Relaxed surfaces of LiPd3H4 (Pm-3m)

Miller indices refer to the conventional cell with roughly a = 4.1 Å. A slab's termination, or an adsorbate's site, needn't be the most stable one. Unless it was free, the lattice is the bulk crystal's, which may come from another functional.

A (111) slab with C added as an adsorbate (CH48Li12Pd36), relaxed in r2SCAN with the first 54 atoms held:
97
Lattice="8.5667 4.946 0 0 9.8919 0 0 0 23.6062" pbc="T T F"
H 1.168 0.699 6.063
H 1.687 5.645 6.063
H 4.024 5.645 6.063
H 7.398 5.645 6.063
H 4.543 10.591 6.063
H 6.88 10.591 6.063
Li 2.856 1.732 6.56
Li 0 6.678 6.56
Li 5.711 6.678 6.56
Pd 0 1.655 6.934
Pd 2.856 6.601 6.934
Pd 5.711 11.547 6.934
Pd 1.418 4.205 7.051
Pd 4.293 4.205 7.051
Pd 7.129 4.205 7.051
Pd 1.437 9.151 7.051
Pd 4.274 9.151 7.051
Pd 7.149 9.151 7.051
H 1.252 2.615 7.708
H 4.459 2.615 7.708
H 1.604 7.561 7.708
H 4.107 7.561 7.708
H 7.315 7.561 7.708
H 6.963 12.507 7.708
H 0 5.111 8.335
H 5.711 5.111 8.335
H 2.856 10.057 8.335
H 2.856 4.854 8.36
H 0 9.8 8.36
H 5.711 9.8 8.36
Pd 1.428 0.824 9.387
Li 0 3.297 9.387
Pd 2.856 3.297 9.387
Li 5.711 3.297 9.387
Pd 1.428 5.77 9.387
Pd 4.283 5.77 9.387
Pd 7.139 5.77 9.387
Pd 0 8.243 9.387
Li 2.856 8.243 9.387
Pd 5.711 8.243 9.387
Pd 4.283 10.716 9.387
Pd 7.139 10.716 9.387
H 0 1.649 10.553
H 2.856 1.649 10.553
H 1.428 4.122 10.553
H 4.283 4.122 10.553
H 7.139 4.122 10.553
H 0 6.595 10.553
H 2.856 6.595 10.553
H 5.711 6.595 10.553
H 1.428 9.068 10.553
H 4.283 9.068 10.553
H 7.139 9.068 10.553
H 5.711 11.541 10.553
Pd 1.407 2.509 11.678
Pd 4.297 2.511 11.678
Pd 1.448 7.455 11.678
Pd 4.277 7.468 11.692
Pd 7.145 7.468 11.692
Li 5.711 9.877 11.748
Pd 7.125 12.403 11.678
Li 2.857 4.907 11.753
Pd 0.002 4.99 11.757
Pd 5.711 4.994 11.753
Pd 2.853 9.936 11.757
Li 8.565 14.799 11.753
H 4.117 10.904 12.623
H 7.305 10.904 12.623
H 1.494 0.987 12.735
H 1.361 5.933 12.735
H 4.37 5.94 12.718
H 7.052 5.94 12.718
H 5.711 13.149 13.014
H 0.063 3.108 13.134
H 2.793 8.054 13.134
H 5.711 8.245 13.2
H 2.851 3.39 13.277
H 0.004 8.336 13.277
Pd 2.865 6.43 13.903
Pd 8.557 6.43 13.903
Pd 5.711 11.442 13.951
Pd 1.414 4.007 14.109
Pd 4.28 4.005 14.105
Pd 1.442 8.953 14.109
Pd 7.142 13.897 14.105
Pd 4.327 8.935 14.181
Pd 7.096 8.935 14.181
Li 2.876 11.379 14.44
Li 8.546 11.379 14.44
Li 5.711 6.402 14.482
H 2.858 4.867 14.923
H 8.564 14.759 14.923
H 5.711 4.462 15.065
H 2.917 9.367 15.112
H 8.506 9.367 15.112
C 5.711 9.931 15.242
H 5.711 9.993 16.333

A (111) slab with CH3 added as an adsorbate (CH51Li12Pd36), relaxed in r2SCAN with the first 54 atoms held:
100
Lattice="8.5667 4.946 0 0 9.8919 0 0 0 23.6062" pbc="T T F"
H 0 4.52 6.096
H 5.711 4.52 6.096
H 2.856 4.86 6.143
H 2.856 9.466 6.096
H 0 9.806 6.143
H 5.711 9.806 6.143
Li 0 6.464 6.696
Li 5.711 6.464 6.696
Li 2.856 11.41 6.696
Pd 1.432 4.014 7.003
Pd 4.279 4.014 7.003
Pd 1.423 8.96 7.003
Pd 4.288 8.96 7.003
Pd 7.134 8.96 7.003
Pd 7.143 13.906 7.003
Pd 0 1.453 7.169
Pd 2.856 6.399 7.169
Pd 5.711 11.345 7.169
H 0 3.115 7.807
H 2.856 8.061 7.807
H 5.711 13.007 7.807
H 2.856 3.353 7.861
H 0 8.299 7.861
H 5.711 8.299 7.861
H 1.528 0.966 8.411
H 1.328 5.912 8.411
H 4.384 5.912 8.411
H 7.039 5.912 8.411
H 4.183 10.858 8.411
H 7.239 10.858 8.411
Li 0 0 9.387
Pd 1.428 2.473 9.387
Pd 4.283 2.473 9.387
Pd 0 4.946 9.387
Li 2.856 4.946 9.387
Pd 5.711 4.946 9.387
Pd 1.428 7.419 9.387
Pd 4.283 7.419 9.387
Pd 7.139 7.419 9.387
Pd 2.856 9.892 9.387
Li 5.711 9.892 9.387
Pd 7.139 12.365 9.387
H 0 1.649 10.553
H 2.856 1.649 10.553
H 1.428 4.122 10.553
H 4.283 4.122 10.553
H 7.139 4.122 10.553
H 0 6.595 10.553
H 2.856 6.595 10.553
H 5.711 6.595 10.553
H 1.428 9.068 10.553
H 4.283 9.068 10.553
H 7.139 9.068 10.553
H 5.711 11.541 10.553
Pd 4.202 5.847 11.624
Pd 1.395 0.923 11.656
Pd 2.816 3.394 11.696
Pd 7.091 5.836 11.712
Pd 5.683 8.321 11.687
Pd 4.239 10.803 11.722
Pd 7.08 10.803 11.654
Pd 8.563 13.278 11.673
Li 0.012 3.345 11.848
Pd 1.354 5.814 11.782
Li 2.868 8.31 11.818
Li 5.732 3.34 11.851
H 0.024 0.037 12.625
H 2.74 4.957 12.683
H 5.72 9.888 12.719
H 2.779 10.177 12.742
H 8.477 10.184 12.732
H 5.946 5.029 13.057
H 4.264 7.739 13.307
H 4.538 2.705 13.45
H 1.681 7.667 13.38
H 7.463 7.686 13.438
H 1.414 2.731 13.472
H 7.056 12.662 13.499
Pd 4.437 4.358 13.99
Pd 1.548 9.264 14.003
Pd 7.258 9.292 14.018
Pd 7.291 4.357 14.098
Pd 3.003 6.759 14.111
Pd 4.413 9.274 14.081
Pd 0.141 1.78 14.192
Pd 5.808 11.668 14.198
Pd 1.586 4.293 14.295
Li 0.117 6.768 14.424
Li 5.877 6.823 14.443
Li 2.969 1.805 14.554
H 4.23 5.838 14.893
H 1.288 0.758 15.036
H 1.86 5.82 15.026
H 6.999 10.731 15.035
H 7.532 5.82 15.102
H 4.635 10.698 15.093
C 1.482 3.774 16.321
H 1.367 2.705 16.482
H 0.625 4.291 16.746
H 2.406 4.142 16.763

A (111) slab with CH3 added as an adsorbate (CH51Li12Pd36), relaxed in r2SCAN with the first 54 atoms held:
100
Lattice="8.5667 4.946 0 0 9.8919 0 0 0 23.6062" pbc="T T F"
H 0 4.52 6.096
H 5.711 4.52 6.096
H 2.856 4.86 6.143
H 2.856 9.466 6.096
H 0 9.806 6.143
H 5.711 9.806 6.143
Li 0 6.464 6.696
Li 5.711 6.464 6.696
Li 2.856 11.41 6.696
Pd 1.432 4.014 7.003
Pd 4.279 4.014 7.003
Pd 1.423 8.96 7.003
Pd 4.288 8.96 7.003
Pd 7.134 8.96 7.003
Pd 7.143 13.906 7.003
Pd 0 1.453 7.169
Pd 2.856 6.399 7.169
Pd 5.711 11.345 7.169
H 0 3.115 7.807
H 2.856 8.061 7.807
H 5.711 13.007 7.807
H 2.856 3.353 7.861
H 0 8.299 7.861
H 5.711 8.299 7.861
H 1.528 0.966 8.411
H 1.328 5.912 8.411
H 4.384 5.912 8.411
H 7.039 5.912 8.411
H 4.183 10.858 8.411
H 7.239 10.858 8.411
Li 0 0 9.387
Pd 1.428 2.473 9.387
Pd 4.283 2.473 9.387
Pd 0 4.946 9.387
Li 2.856 4.946 9.387
Pd 5.711 4.946 9.387
Pd 1.428 7.419 9.387
Pd 4.283 7.419 9.387
Pd 7.139 7.419 9.387
Pd 2.856 9.892 9.387
Li 5.711 9.892 9.387
Pd 7.139 12.365 9.387
H 0 1.649 10.553
H 2.856 1.649 10.553
H 1.428 4.122 10.553
H 4.283 4.122 10.553
H 7.139 4.122 10.553
H 0 6.595 10.553
H 2.856 6.595 10.553
H 5.711 6.595 10.553
H 1.428 9.068 10.553
H 4.283 9.068 10.553
H 7.139 9.068 10.553
H 5.711 11.541 10.553
Pd 4.225 5.849 11.634
Pd 4.342 10.795 11.634
Pd 1.441 0.869 11.718
Pd 2.851 3.361 11.68
Pd 7.126 5.815 11.718
Pd 1.41 5.859 11.691
Pd 0 8.332 11.683
Pd 5.715 8.307 11.68
Pd 7.156 10.805 11.691
Li 0 3.364 11.812
Li 5.729 3.359 11.866
Li 2.838 8.305 11.866
H 0 0.095 12.544
H 2.847 4.961 12.666
H 0 5.237 12.728
H 5.719 9.907 12.666
H 1.292 2.74 13.313
H 5.906 4.925 13.258
H 7.275 7.686 13.313
H 2.66 9.871 13.258
H 4.446 2.736 13.372
H 4.12 7.682 13.372
H 1.579 7.689 13.492
H 6.988 12.635 13.492
Pd 1.446 4.301 14.031
Pd 4.291 4.34 14.016
Pd 7.12 9.247 14.031
Pd 4.276 9.286 14.016
Pd 0 1.82 14.115
Pd 7.18 4.308 14.243
Pd 2.864 6.716 14.155
Pd 1.387 9.254 14.243
Pd 5.703 11.662 14.155
Li 2.865 1.852 14.405
Li 0 6.734 14.39
Li 5.701 6.798 14.405
H 1.179 0.932 14.996
H 1.708 5.729 15.02
H 4.061 5.786 15.01
H 7.388 5.878 14.996
H 4.506 10.732 15.01
H 6.858 10.675 15.02
C 0 8.484 15.962
H 0 7.413 16.182
H 0.866 8.911 16.478
H 7.701 13.857 16.478

A (111) slab with CH3 added as an adsorbate (CH51Li12Pd36), relaxed in r2SCAN with the first 54 atoms held:
100
Lattice="8.5667 4.946 0 0 9.8919 0 0 0 23.6062" pbc="T T F"
H 0 4.52 6.096
H 5.711 4.52 6.096
H 2.856 4.86 6.143
H 2.856 9.466 6.096
H 0 9.806 6.143
H 5.711 9.806 6.143
Li 0 6.464 6.696
Li 5.711 6.464 6.696
Li 2.856 11.41 6.696
Pd 1.432 4.014 7.003
Pd 4.279 4.014 7.003
Pd 1.423 8.96 7.003
Pd 4.288 8.96 7.003
Pd 7.134 8.96 7.003
Pd 7.143 13.906 7.003
Pd 0 1.453 7.169
Pd 2.856 6.399 7.169
Pd 5.711 11.345 7.169
H 0 3.115 7.807
H 2.856 8.061 7.807
H 5.711 13.007 7.807
H 2.856 3.353 7.861
H 0 8.299 7.861
H 5.711 8.299 7.861
H 1.528 0.966 8.411
H 1.328 5.912 8.411
H 4.384 5.912 8.411
H 7.039 5.912 8.411
H 4.183 10.858 8.411
H 7.239 10.858 8.411
Li 0 0 9.387
Pd 1.428 2.473 9.387
Pd 4.283 2.473 9.387
Pd 0 4.946 9.387
Li 2.856 4.946 9.387
Pd 5.711 4.946 9.387
Pd 1.428 7.419 9.387
Pd 4.283 7.419 9.387
Pd 7.139 7.419 9.387
Pd 2.856 9.892 9.387
Li 5.711 9.892 9.387
Pd 7.139 12.365 9.387
H 0 1.649 10.553
H 2.856 1.649 10.553
H 1.428 4.122 10.553
H 4.283 4.122 10.553
H 7.139 4.122 10.553
H 0 6.595 10.553
H 2.856 6.595 10.553
H 5.711 6.595 10.553
H 1.428 9.068 10.553
H 4.283 9.068 10.553
H 7.139 9.068 10.553
H 5.711 11.541 10.553
Pd 1.421 0.914 11.677
Pd 2.842 3.392 11.696
Pd 1.438 5.84 11.71
Pd 4.3 5.841 11.687
Pd 7.146 5.86 11.677
Pd 0 8.334 11.658
Pd 5.725 8.338 11.696
Pd 4.267 10.787 11.687
Pd 7.129 10.786 11.71
Li 0 3.377 11.849
Li 5.715 3.353 11.822
Li 2.852 8.299 11.822
H 0 5.322 12.628
H 5.765 5.238 12.692
H 0 9.854 12.716
H 2.802 10.184 12.692
H 2.678 4.726 12.981
H 5.889 9.672 12.981
H 4.396 2.708 13.317
H 4.17 7.654 13.317
H 1.253 2.703 13.394
H 7.314 7.649 13.394
H 1.647 7.678 13.408
H 6.919 12.624 13.408
Pd 4.284 4.279 14.037
Pd 7.136 4.309 14.021
Pd 4.283 9.225 14.037
Pd 1.431 9.255 14.021
Pd 2.9 6.711 14.136
Pd 5.666 11.657 14.136
Pd 0 1.747 14.152
Pd 1.379 4.276 14.192
Pd 7.187 9.222 14.192
Li 0 6.792 14.293
Li 2.846 1.771 14.404
Li 5.72 6.717 14.404
H 1.189 0.785 15.033
H 4.091 5.737 14.99
H 7.378 5.731 15.033
H 1.705 5.82 14.96
H 4.476 10.683 14.99
H 6.861 10.766 14.96
C 0 3.837 16.067
H 0 2.797 16.377
H 0.871 4.331 16.5
H 7.695 9.277 16.5

A (111) slab with CH3 added as an adsorbate (CH51Li12Pd36), relaxed in r2SCAN with the first 54 atoms held:
100
Lattice="8.5667 4.946 0 0 9.8919 0 0 0 23.6062" pbc="T T F"
H 1.168 0.699 6.063
H 1.687 5.645 6.063
H 4.024 5.645 6.063
H 7.398 5.645 6.063
H 4.543 10.591 6.063
H 6.88 10.591 6.063
Li 2.856 1.732 6.56
Li 0 6.678 6.56
Li 5.711 6.678 6.56
Pd 0 1.655 6.934
Pd 2.856 6.601 6.934
Pd 5.711 11.547 6.934
Pd 1.418 4.205 7.051
Pd 4.293 4.205 7.051
Pd 7.129 4.205 7.051
Pd 1.437 9.151 7.051
Pd 4.274 9.151 7.051
Pd 7.149 9.151 7.051
H 1.252 2.615 7.708
H 4.459 2.615 7.708
H 1.604 7.561 7.708
H 4.107 7.561 7.708
H 7.315 7.561 7.708
H 6.963 12.507 7.708
H 0 5.111 8.335
H 5.711 5.111 8.335
H 2.856 10.057 8.335
H 2.856 4.854 8.36
H 0 9.8 8.36
H 5.711 9.8 8.36
Pd 1.428 0.824 9.387
Li 0 3.297 9.387
Pd 2.856 3.297 9.387
Li 5.711 3.297 9.387
Pd 1.428 5.77 9.387
Pd 4.283 5.77 9.387
Pd 7.139 5.77 9.387
Pd 0 8.243 9.387
Li 2.856 8.243 9.387
Pd 5.711 8.243 9.387
Pd 4.283 10.716 9.387
Pd 7.139 10.716 9.387
H 0 1.649 10.553
H 2.856 1.649 10.553
H 1.428 4.122 10.553
H 4.283 4.122 10.553
H 7.139 4.122 10.553
H 0 6.595 10.553
H 2.856 6.595 10.553
H 5.711 6.595 10.553
H 1.428 9.068 10.553
H 4.283 9.068 10.553
H 7.139 9.068 10.553
H 5.711 11.541 10.553
Pd 1.467 7.458 11.648
Pd 4.244 7.458 11.648
Pd 1.407 2.537 11.654
Pd 4.304 2.537 11.654
Li 2.856 4.912 11.745
Pd 0.003 5.013 11.748
Pd 5.708 5.013 11.748
Pd 7.126 7.477 11.685
Li 0.003 9.871 11.714
Li 5.709 9.871 11.714
Pd 7.152 12.423 11.685
Pd 2.856 9.963 11.78
H 1.38 5.991 12.706
H 4.331 5.991 12.706
H 7.058 5.979 12.707
H 7.22 10.925 12.707
H 1.535 10.587 12.962
H 4.176 10.587 12.962
H 0.034 3.162 13.237
H 2.856 3.368 13.237
H 5.85 8.307 13.197
H 5.677 13.054 13.237
H 8.428 13.253 13.197
Pd 0.004 1.475 13.875
Pd 2.856 6.483 13.926
Pd 5.707 11.367 13.875
Pd 1.385 8.964 13.994
Pd 4.326 8.964 13.994
Pd 1.448 4.04 14.082
Pd 4.264 4.04 14.082
Pd 7.181 8.985 14.097
Pd 7.096 13.931 14.097
Li 0.031 6.495 14.403
Li 5.68 6.495 14.403
Li 2.856 11.447 14.525
H 2.856 8.133 14.644
H 2.856 4.902 14.913
H 5.764 9.821 14.897
H 8.514 14.767 14.897
H 0.015 4.551 15.037
H 5.696 4.551 15.037
H 1.958 2.117 16.599
H 3.753 12.009 16.599
H 2.856 10.454 16.653
C 2.856 11.501 16.961
H 2.856 1.648 18.046

A (111) slab with H added as an adsorbate (H49Li12Pd36), relaxed in r2SCAN with the first 54 atoms held:
97
Lattice="8.5667 4.946 0 0 9.8919 0 0 0 23.6062" pbc="T T F"
H 0 4.52 6.096
H 5.711 4.52 6.096
H 2.856 4.86 6.143
H 2.856 9.466 6.096
H 0 9.806 6.143
H 5.711 9.806 6.143
Li 0 6.464 6.696
Li 5.711 6.464 6.696
Li 2.856 11.41 6.696
Pd 1.432 4.014 7.003
Pd 4.279 4.014 7.003
Pd 1.423 8.96 7.003
Pd 4.288 8.96 7.003
Pd 7.134 8.96 7.003
Pd 7.143 13.906 7.003
Pd 0 1.453 7.169
Pd 2.856 6.399 7.169
Pd 5.711 11.345 7.169
H 0 3.115 7.807
H 2.856 8.061 7.807
H 5.711 13.007 7.807
H 2.856 3.353 7.861
H 0 8.299 7.861
H 5.711 8.299 7.861
H 1.528 0.966 8.411
H 1.328 5.912 8.411
H 4.384 5.912 8.411
H 7.039 5.912 8.411
H 4.183 10.858 8.411
H 7.239 10.858 8.411
Li 0 0 9.387
Pd 1.428 2.473 9.387
Pd 4.283 2.473 9.387
Pd 0 4.946 9.387
Li 2.856 4.946 9.387
Pd 5.711 4.946 9.387
Pd 1.428 7.419 9.387
Pd 4.283 7.419 9.387
Pd 7.139 7.419 9.387
Pd 2.856 9.892 9.387
Li 5.711 9.892 9.387
Pd 7.139 12.365 9.387
H 0 1.649 10.553
H 2.856 1.649 10.553
H 1.428 4.122 10.553
H 4.283 4.122 10.553
H 7.139 4.122 10.553
H 0 6.595 10.553
H 2.856 6.595 10.553
H 5.711 6.595 10.553
H 1.428 9.068 10.553
H 4.283 9.068 10.553
H 7.139 9.068 10.553
H 5.711 11.541 10.553
Pd 1.434 0.908 11.694
Pd 2.856 3.4 11.664
Pd 1.422 5.854 11.694
Pd 4.279 5.862 11.7
Pd 7.143 5.862 11.7
Pd 0 8.346 11.664
Pd 5.711 8.357 11.661
Pd 4.277 10.813 11.702
Pd 7.145 10.813 11.702
Li 5.711 3.373 11.813
Li 2.864 8.285 11.864
Li 8.558 8.285 11.864
H 5.711 5.313 12.621
H 5.711 9.929 12.731
H 2.87 10.16 12.749
H 8.553 10.16 12.749
H 2.92 4.859 12.819
H 8.502 14.751 12.819
H 4.401 2.654 13.273
H 7.022 12.546 13.273
H 1.224 2.667 13.441
H 1.632 7.612 13.441
H 4.114 7.624 13.491
H 7.309 7.624 13.491
Pd 1.402 4.27 14.034
Pd 1.453 9.216 14.034
Pd 4.298 9.242 14.047
Pd 7.125 9.242 14.047
Pd 4.274 4.205 14.058
Pd 7.148 4.205 14.058
Pd 2.863 6.638 14.194
Pd 8.559 6.638 14.194
Pd 5.711 11.656 14.182
Li 2.846 1.785 14.542
Li 0.009 6.731 14.542
Li 5.711 6.702 14.536
H 1.193 0.755 15.044
H 5.711 3.54 14.97
H 1.663 5.701 15.044
H 4.551 10.681 15.048
H 6.872 10.681 15.048
H 4.022 5.651 15.05
H 7.4 5.651 15.05

A (111) slab with H added as an adsorbate (H49Li12Pd36), relaxed in r2SCAN with the first 54 atoms held:
97
Lattice="8.5667 4.946 0 0 9.8919 0 0 0 23.6062" pbc="T T F"
H 0 4.52 6.096
H 5.711 4.52 6.096
H 2.856 4.86 6.143
H 2.856 9.466 6.096
H 0 9.806 6.143
H 5.711 9.806 6.143
Li 0 6.464 6.696
Li 5.711 6.464 6.696
Li 2.856 11.41 6.696
Pd 1.432 4.014 7.003
Pd 4.279 4.014 7.003
Pd 1.423 8.96 7.003
Pd 4.288 8.96 7.003
Pd 7.134 8.96 7.003
Pd 7.143 13.906 7.003
Pd 0 1.453 7.169
Pd 2.856 6.399 7.169
Pd 5.711 11.345 7.169
H 0 3.115 7.807
H 2.856 8.061 7.807
H 5.711 13.007 7.807
H 2.856 3.353 7.861
H 0 8.299 7.861
H 5.711 8.299 7.861
H 1.528 0.966 8.411
H 1.328 5.912 8.411
H 4.384 5.912 8.411
H 7.039 5.912 8.411
H 4.183 10.858 8.411
H 7.239 10.858 8.411
Li 0 0 9.387
Pd 1.428 2.473 9.387
Pd 4.283 2.473 9.387
Pd 0 4.946 9.387
Li 2.856 4.946 9.387
Pd 5.711 4.946 9.387
Pd 1.428 7.419 9.387
Pd 4.283 7.419 9.387
Pd 7.139 7.419 9.387
Pd 2.856 9.892 9.387
Li 5.711 9.892 9.387
Pd 7.139 12.365 9.387
H 0 1.649 10.553
H 2.856 1.649 10.553
H 1.428 4.122 10.553
H 4.283 4.122 10.553
H 7.139 4.122 10.553
H 0 6.595 10.553
H 2.856 6.595 10.553
H 5.711 6.595 10.553
H 1.428 9.068 10.553
H 4.283 9.068 10.553
H 7.139 9.068 10.553
H 5.711 11.541 10.553
Pd 4.232 5.854 11.648
Pd 4.335 10.8 11.648
Pd 1.435 0.889 11.704
Pd 2.849 3.372 11.671
Pd 7.132 5.835 11.704
Pd 1.409 5.861 11.697
Pd 0 8.343 11.654
Pd 5.718 8.318 11.671
Pd 7.158 10.807 11.697
Li 0 3.356 11.84
Li 5.713 3.349 11.866
Li 2.854 8.295 11.866
H 0 0.095 12.533
H 2.838 4.972 12.656
H 5.729 9.918 12.656
H 0 5.224 12.757
H 5.805 4.928 13.249
H 2.762 9.874 13.249
H 1.281 2.71 13.369
H 4.455 2.706 13.41
H 4.112 7.652 13.41
H 7.286 7.656 13.369
H 1.576 7.636 13.451
H 6.99 12.582 13.451
Pd 1.444 4.283 14.038
Pd 4.276 4.319 14.025
Pd 7.123 9.229 14.038
Pd 4.291 9.265 14.025
Pd 0 1.765 14.146
Pd 7.173 4.278 14.152
Pd 2.854 6.688 14.175
Pd 1.394 9.224 14.152
Pd 5.713 11.634 14.175
Li 2.868 1.828 14.47
Li 5.699 6.774 14.47
Li 0 6.684 14.594
H 1.185 0.843 15.009
H 4.034 5.759 15.039
H 7.381 5.789 15.009
H 4.533 10.705 15.039
H 1.709 5.702 15.057
H 0 8.656 15.078
H 6.858 10.648 15.057

A (111) slab with S added as an adsorbate (H48Li12Pd36S), relaxed in r2SCAN with the first 54 atoms held:
97
Lattice="8.5667 4.946 0 0 9.8919 0 0 0 23.6062" pbc="T T F"
H 0 4.52 6.096
H 5.711 4.52 6.096
H 2.856 4.86 6.143
H 2.856 9.466 6.096
H 0 9.806 6.143
H 5.711 9.806 6.143
Li 0 6.464 6.696
Li 5.711 6.464 6.696
Li 2.856 11.41 6.696
Pd 1.432 4.014 7.003
Pd 4.279 4.014 7.003
Pd 1.423 8.96 7.003
Pd 4.288 8.96 7.003
Pd 7.134 8.96 7.003
Pd 7.143 13.906 7.003
Pd 0 1.453 7.169
Pd 2.856 6.399 7.169
Pd 5.711 11.345 7.169
H 0 3.115 7.807
H 2.856 8.061 7.807
H 5.711 13.007 7.807
H 2.856 3.353 7.861
H 0 8.299 7.861
H 5.711 8.299 7.861
H 1.528 0.966 8.411
H 1.328 5.912 8.411
H 4.384 5.912 8.411
H 7.039 5.912 8.411
H 4.183 10.858 8.411
H 7.239 10.858 8.411
Li 0 0 9.387
Pd 1.428 2.473 9.387
Pd 4.283 2.473 9.387
Pd 0 4.946 9.387
Li 2.856 4.946 9.387
Pd 5.711 4.946 9.387
Pd 1.428 7.419 9.387
Pd 4.283 7.419 9.387
Pd 7.139 7.419 9.387
Pd 2.856 9.892 9.387
Li 5.711 9.892 9.387
Pd 7.139 12.365 9.387
H 0 1.649 10.553
H 2.856 1.649 10.553
H 1.428 4.122 10.553
H 4.283 4.122 10.553
H 7.139 4.122 10.553
H 0 6.595 10.553
H 2.856 6.595 10.553
H 5.711 6.595 10.553
H 1.428 9.068 10.553
H 4.283 9.068 10.553
H 7.139 9.068 10.553
H 5.711 11.541 10.553
Pd 8.564 13.31 11.622
Pd 1.436 0.922 11.728
Pd 2.841 3.38 11.691
Pd 4.286 5.828 11.673
Pd 1.432 5.856 11.715
Pd 7.13 5.871 11.731
Pd 5.722 8.325 11.691
Pd 4.279 10.775 11.675
Pd 7.131 10.801 11.712
Li 5.719 3.32 11.82
Li 0.001 3.379 11.781
Li 2.847 8.265 11.818
H 8.563 10.262 12.588
H 5.67 5.162 12.776
H 2.892 10.112 12.769
H 2.719 4.821 12.856
H 8.565 5.109 12.854
H 5.845 9.766 12.856
H 1.472 2.65 13.044
H 7.078 7.599 13.022
H 4.488 2.682 13.393
H 4.079 7.627 13.386
H 1.579 7.459 13.463
H 6.986 12.41 13.478
Pd 7.156 4.185 13.997
Pd 4.373 4.265 14.014
Pd 1.41 9.124 13.994
Pd 4.193 9.207 14.014
Pd 1.503 4.135 14.103
Pd 7.065 9.078 14.098
Pd 0.005 1.705 14.174
Pd 2.89 6.61 14.176
Pd 5.676 11.553 14.177
Li -0.001 6.572 14.449
Li 2.845 1.761 14.459
Li 5.72 6.71 14.455
H 7.425 5.609 14.929
H 1.144 10.546 14.932
H 1.795 5.568 15.033
H 4.143 5.724 15.008
H 6.772 10.511 15.031
H 4.421 10.666 15.007
S 8.564 8.354 15.745

A (111) slab with S added as an adsorbate (H48Li12Pd36S), relaxed in r2SCAN with the first 54 atoms held:
97
Lattice="8.5667 4.946 0 0 9.8919 0 0 0 23.6062" pbc="T T F"
H 1.168 0.699 6.063
H 1.687 5.645 6.063
H 4.024 5.645 6.063
H 7.398 5.645 6.063
H 4.543 10.591 6.063
H 6.88 10.591 6.063
Li 2.856 1.732 6.56
Li 0 6.678 6.56
Li 5.711 6.678 6.56
Pd 0 1.655 6.934
Pd 2.856 6.601 6.934
Pd 5.711 11.547 6.934
Pd 1.418 4.205 7.051
Pd 4.293 4.205 7.051
Pd 7.129 4.205 7.051
Pd 1.437 9.151 7.051
Pd 4.274 9.151 7.051
Pd 7.149 9.151 7.051
H 1.252 2.615 7.708
H 4.459 2.615 7.708
H 1.604 7.561 7.708
H 4.107 7.561 7.708
H 7.315 7.561 7.708
H 6.963 12.507 7.708
H 0 5.111 8.335
H 5.711 5.111 8.335
H 2.856 10.057 8.335
H 2.856 4.854 8.36
H 0 9.8 8.36
H 5.711 9.8 8.36
Pd 1.428 0.824 9.387
Li 0 3.297 9.387
Pd 2.856 3.297 9.387
Li 5.711 3.297 9.387
Pd 1.428 5.77 9.387
Pd 4.283 5.77 9.387
Pd 7.139 5.77 9.387
Pd 0 8.243 9.387
Li 2.856 8.243 9.387
Pd 5.711 8.243 9.387
Pd 4.283 10.716 9.387
Pd 7.139 10.716 9.387
H 0 1.649 10.553
H 2.856 1.649 10.553
H 1.428 4.122 10.553
H 4.283 4.122 10.553
H 7.139 4.122 10.553
H 0 6.595 10.553
H 2.856 6.595 10.553
H 5.711 6.595 10.553
H 1.428 9.068 10.553
H 4.283 9.068 10.553
H 7.139 9.068 10.553
H 5.711 11.541 10.553
Pd 4.236 7.516 11.603
Pd 1.421 2.513 11.667
Li 2.866 4.928 11.739
Pd 0.014 4.967 11.706
Pd 7.13 7.434 11.703
Pd 1.403 7.451 11.698
Pd 2.825 9.944 11.742
Pd 7.08 12.382 11.661
Li 8.565 14.817 11.721
Pd 4.261 2.503 11.763
Pd 5.663 4.984 11.763
Li 5.72 9.907 11.782
H 1.314 5.934 12.633
H 6.981 5.907 12.631
H 4.04 10.838 12.63
H 1.484 1.032 12.748
H 7.095 10.95 12.892
H 5.944 13.12 12.942
H 2.837 3.303 13.07
H 4.381 5.482 13.136
H 2.995 8.149 13.209
H 0.193 8.285 13.166
H 5.864 8.33 13.212
H 0.124 3.119 13.267
Pd 0.121 1.471 13.925
Pd 2.962 6.462 13.872
Pd 1.557 4.018 14.045
Pd 4.415 9.004 14.039
Pd 7.282 13.956 14.027
Pd 1.548 8.939 14.111
Pd 7.272 8.972 14.092
Pd 5.908 11.46 14.109
Pd 4.415 4.104 14.273
Li 0.107 6.479 14.428
Li 5.768 6.556 14.38
Li 2.753 11.35 14.668
H 2.881 4.958 14.901
H 0.101 9.801 14.946
H 5.91 9.844 14.9
H 0.152 4.539 14.996
H 5.929 4.592 14.974
H 2.955 9.385 15.024
S 4.546 12.241 15.818

A (111) slab with CO added as an adsorbate (CH16Li4OPd12), relaxed in RPBE with the first 22 atoms held:
34
Lattice="5.7984 0 0 2.8992 5.0216 0 0 0 23.7487" pbc="T T F"
H 5.798 1.256 6.1
H 2.899 1.589 6.151
Li 5.798 3.185 6.816
Pd 1.453 0.717 6.993
Pd 4.345 0.717 6.993
Pd 2.899 3.137 7.183
H 2.899 0.058 7.842
H 2.899 4.823 7.805
H 4.452 2.666 8.473
H 7.145 2.666 8.473
Li 2.899 1.674 9.441
Pd 5.798 1.674 9.441
Pd 4.349 4.185 9.441
Pd 7.248 4.185 9.441
H 1.45 0.837 10.624
H 4.349 0.837 10.624
H 2.899 3.348 10.624
H 5.798 3.348 10.624
Li 0 0 11.808
Pd 2.899 0 11.808
Pd 1.45 2.511 11.808
Pd 4.349 2.511 11.808
H 5.802 1.922 12.703
H 2.897 1.56 12.757
H 7.316 4.245 13.278
H 4.257 4.251 13.298
Pd 1.422 0.804 14.227
Pd 4.353 0.804 14.226
Pd 2.89 3.368 14.284
Li 5.788 3.277 14.427
H 1.731 2.322 15.101
H 4.054 2.33 15.1
C 5.784 0.158 15.635
O 5.785 0.143 16.815
